Relaxed structures: P2/c YTaO4(001) on Cmcm Ta3N5(110)

2 cells of YTaO4(001) on 1 of Ta3N5(110), with [010] along [1-10]; the film is strained by +0.8% and +0.5% in the plane and −0.3% along its normal. The learned potential PET-MAD placed the film on the substrate, for up to three pairs of terminations. DFT then relaxed up to 6 Å on each side of the interface, with the rest of the substrate held and the rest of the film rigid, and the same atoms of each slab alone.

The interface (70 N, 56 O, 56 Ta and 14 Y atoms), relaxed in r2SCAN+rVV10:
196
Lattice="5.4743 0 0 0 10.272 0 0 0 57.6" pbc="T T F"
N 0.017 5.902 7.18
N 0.022 9.509 7.182
N 0.725 2.568 7.484
Ta 0.86 7.705 7.716
Ta 1.366 0.642 7.902
Ta 1.364 4.5 7.901
N 2.422 6.398 8.023
N 2.427 9.009 8.019
N 3.302 1.212 8.383
N 3.303 3.927 8.379
Ta 4.069 5.758 8.659
Ta 4.071 9.65 8.661
Ta 4.644 2.568 8.936
N 5.16 7.705 9.208
N 0.367 0.751 9.47
N 0.366 4.384 9.469
N 3.914 5.898 10.774
N 3.913 9.512 10.774
N 4.569 2.568 11.03
Ta 4.955 7.702 11.234
Ta 0.092 0.607 11.461
Ta 0.092 4.526 11.462
N 0.919 6.36 11.815
N 0.922 9.046 11.815
N 1.83 1.224 12.082
N 1.83 3.912 12.082
Ta 2.659 5.753 12.396
Ta 2.659 9.655 12.396
Ta 3.265 2.568 12.625
N 3.649 7.704 12.77
N 4.333 0.757 13.029
N 4.333 4.379 13.029
N 2.53 5.893 14.418
N 2.53 9.515 14.418
N 3.214 2.568 14.676
Ta 3.597 7.704 14.821
Ta 4.203 0.617 15.051
Ta 4.203 4.519 15.051
N 5.033 6.36 15.364
N 5.033 9.048 15.364
N 0.459 1.224 15.705
N 0.459 3.912 15.705
Ta 1.289 5.753 16.019
Ta 1.289 9.655 16.019
Ta 1.895 2.568 16.248
N 2.278 7.704 16.393
N 2.962 0.757 16.652
N 2.962 4.379 16.652
N 1.159 5.893 18.041
N 1.159 9.515 18.041
N 1.843 2.568 18.3
Ta 2.226 7.704 18.445
Ta 2.832 0.617 18.674
Ta 2.832 4.519 18.674
N 3.662 6.36 18.988
N 3.662 9.048 18.988
N 4.563 1.224 19.329
N 4.563 3.912 19.329
Ta 5.392 5.753 19.642
Ta 5.392 9.655 19.642
Ta 0.524 2.568 19.872
N 0.907 7.704 20.017
N 1.591 0.757 20.276
N 1.591 4.379 20.276
N 5.263 5.893 21.664
N 5.263 9.515 21.664
N 0.472 2.568 21.923
Ta 0.856 7.704 22.068
Ta 1.462 0.617 22.297
Ta 1.462 4.519 22.297
N 2.291 6.36 22.611
N 2.291 9.048 22.611
N 3.192 1.224 22.952
N 3.192 3.912 22.952
Ta 4.021 5.753 23.266
Ta 4.021 9.655 23.266
Ta 4.627 2.568 23.495
N 5.011 7.704 23.64
N 0.221 0.757 23.899
N 0.221 4.379 23.899
N 3.892 5.893 25.288
N 3.892 9.515 25.288
N 4.576 2.568 25.546
Ta 4.959 7.704 25.692
Ta 0.091 0.617 25.921
Ta 0.091 4.519 25.921
N 0.913 6.356 26.226
N 0.916 9.051 26.231
N 1.829 1.23 26.541
N 1.822 3.903 26.54
Ta 2.646 5.736 26.855
Ta 2.652 9.668 26.866
Ta 3.274 2.555 27.111
N 3.619 7.702 27.243
N 4.333 0.771 27.549
N 4.314 4.371 27.542
N 2.471 5.85 28.857
N 2.476 9.568 28.867
N 3.144 2.55 29.178
Ta 3.588 7.697 29.298
Ta 4.192 0.594 29.628
Ta 4.169 4.519 29.579
N 5.009 9.039 29.843
N 0.443 3.869 30.037
N 4.931 6.321 30.004
N 0.393 1.204 30.328
Ta 1.351 5.787 30.441
Ta 1.361 9.555 30.453
Ta 1.852 2.591 30.649
N 2.178 7.702 30.669
N 2.884 0.659 31.214
N 2.761 4.42 31.169
O 1.22 6.241 32.537
O 0.957 9.181 32.616
O 1.573 2.442 32.743
O 4.775 4.057 32.816
Y 2.604 0.439 33.432
Y 2.95 5.112 33.417
Ta 0.561 7.612 33.653
Ta 0.127 2.885 33.869
O 4.445 6.753 34.091
O 4.495 1.385 34.219
O 1.11 4.107 35.016
O 1.752 6.709 34.971
O 1.553 1.594 35.164
O 0.761 8.876 35.224
O 3.457 9.361 35.246
O 3.786 3.959 35.329
Y 5.3 0.38 36.191
Ta 2.418 8.179 36.229
Ta 2.43 2.954 36.276
Y 5.37 5.612 36.273
O 3.659 1.767 37.028
O 3.641 6.915 36.961
O 1.032 1.948 37.633
O 1.796 4.296 37.555
O 1.022 7.062 37.617
O 1.807 9.418 37.606
O 4.607 4.47 38.07
O 4.607 9.606 38.07
Y 2.854 0.708 38.88
Ta 0.33 3.296 38.874
Y 2.854 5.844 38.88
Ta 0.33 8.431 38.874
O 4.593 2.098 39.664
O 4.593 7.234 39.664
O 1.742 2.252 40.209
O 1.056 4.62 40.156
O 1.742 7.388 40.209
O 1.056 9.756 40.156
O 3.676 4.776 40.702
O 3.676 9.912 40.702
Y 5.413 1.027 41.487
Ta 2.467 3.576 41.491
Y 5.413 6.163 41.487
Ta 2.467 8.712 41.491
O 3.661 2.401 42.295
O 3.661 7.537 42.295
O 1.027 2.569 42.82
O 1.766 4.907 42.786
O 1.027 7.705 42.82
O 1.766 10.044 42.786
O 4.607 5.074 43.311
O 4.607 10.21 43.311
Y 2.854 1.312 44.121
Ta 0.33 3.9 44.115
Y 2.854 6.449 44.121
Ta 0.33 9.036 44.115
O 4.593 2.702 44.906
O 4.593 7.838 44.906
O 1.091 0.098 45.33
O 1.091 5.234 45.33
O 1.726 2.853 45.515
O 1.726 7.989 45.515
O 3.735 0.207 45.931
O 3.735 5.343 45.931
Y 5.438 1.619 46.75
Ta 2.504 4.199 46.736
Y 5.438 6.755 46.75
Ta 2.504 9.335 46.736
O 3.72 3.016 47.561
O 3.72 8.152 47.561
O 1.684 0.414 47.83
O 1.684 5.55 47.83
O 1.154 3.081 48.288
O 1.154 8.217 48.288
O 4.526 0.59 48.632
O 4.526 5.726 48.632
Y 2.843 1.8 49.327
Y 2.843 6.936 49.327
Ta 0.189 4.403 49.382
Ta 0.189 9.539 49.382
O 4.465 3.298 50.242
O 4.465 8.434 50.242
O 1.397 0.169 50.432
O 1.397 5.305 50.432

The strained slab of P2/c YTaO4(001) alone (56 O, 14 Ta and 14 Y atoms), relaxed in r2SCAN+rVV10:
84
Lattice="5.4743 0 0 0 10.272 0 0 0 32" pbc="T T F"
O 1.388 1.871 7.069
O 1.388 7.006 7.069
O 4.476 3.87 7.271
O 4.476 9.006 7.271
Ta 0.187 2.751 8.132
Ta 0.188 7.887 8.132
Y 2.838 0.213 8.16
Y 2.838 5.349 8.16
O 4.507 1.426 8.861
O 4.507 6.562 8.861
O 1.145 4.083 9.229
O 1.145 9.219 9.229
O 1.659 1.615 9.654
O 1.659 6.751 9.654
O 3.711 4.137 9.933
O 3.711 9.273 9.933
Y 5.431 0.412 10.74
Y 5.431 5.548 10.74
Ta 2.483 2.959 10.762
Ta 2.483 8.095 10.762
O 3.712 1.808 11.556
O 3.712 6.944 11.556
O 1.729 4.317 11.988
O 1.729 9.453 11.988
O 1.074 1.943 12.154
O 1.074 7.079 12.154
O 4.603 4.46 12.576
O 4.603 9.596 12.576
Y 2.85 0.698 13.386
Ta 0.326 3.286 13.38
Y 2.85 5.834 13.386
Ta 0.326 8.422 13.38
O 4.589 2.088 14.17
O 4.589 7.224 14.17
O 1.738 2.242 14.714
O 1.052 4.61 14.661
O 1.738 7.378 14.714
O 1.052 9.746 14.661
O 3.672 4.766 15.208
O 3.672 9.902 15.208
Y 5.409 1.017 15.993
Ta 2.462 3.566 15.996
Y 5.409 6.153 15.993
Ta 2.462 8.702 15.996
O 3.657 2.391 16.801
O 3.657 7.527 16.801
O 1.023 2.559 17.326
O 1.762 4.898 17.291
O 1.023 7.695 17.326
O 1.762 10.034 17.291
O 4.603 5.064 17.817
O 4.603 10.2 17.817
Y 2.85 1.303 18.627
Ta 0.326 3.89 18.621
Y 2.85 6.439 18.627
Ta 0.326 9.026 18.621
O 4.589 2.692 19.412
O 4.589 7.828 19.412
O 1.087 0.088 19.836
O 1.087 5.224 19.836
O 1.722 2.843 20.021
O 1.722 7.979 20.021
O 3.731 0.197 20.437
O 3.731 5.333 20.437
Ta 2.5 4.189 21.241
Ta 2.5 9.325 21.241
Y 5.434 1.609 21.256
Y 5.434 6.745 21.256
O 3.716 3.006 22.067
O 3.716 8.142 22.067
O 1.68 0.404 22.335
O 1.68 5.54 22.335
O 1.15 3.071 22.794
O 1.15 8.207 22.794
O 4.521 0.58 23.137
O 4.521 5.716 23.137
Y 2.838 1.79 23.833
Y 2.838 6.926 23.833
Ta 0.185 4.393 23.888
Ta 0.185 9.529 23.888
O 4.461 3.288 24.747
O 4.461 8.424 24.747
O 1.393 0.159 24.938
O 1.393 5.295 24.938
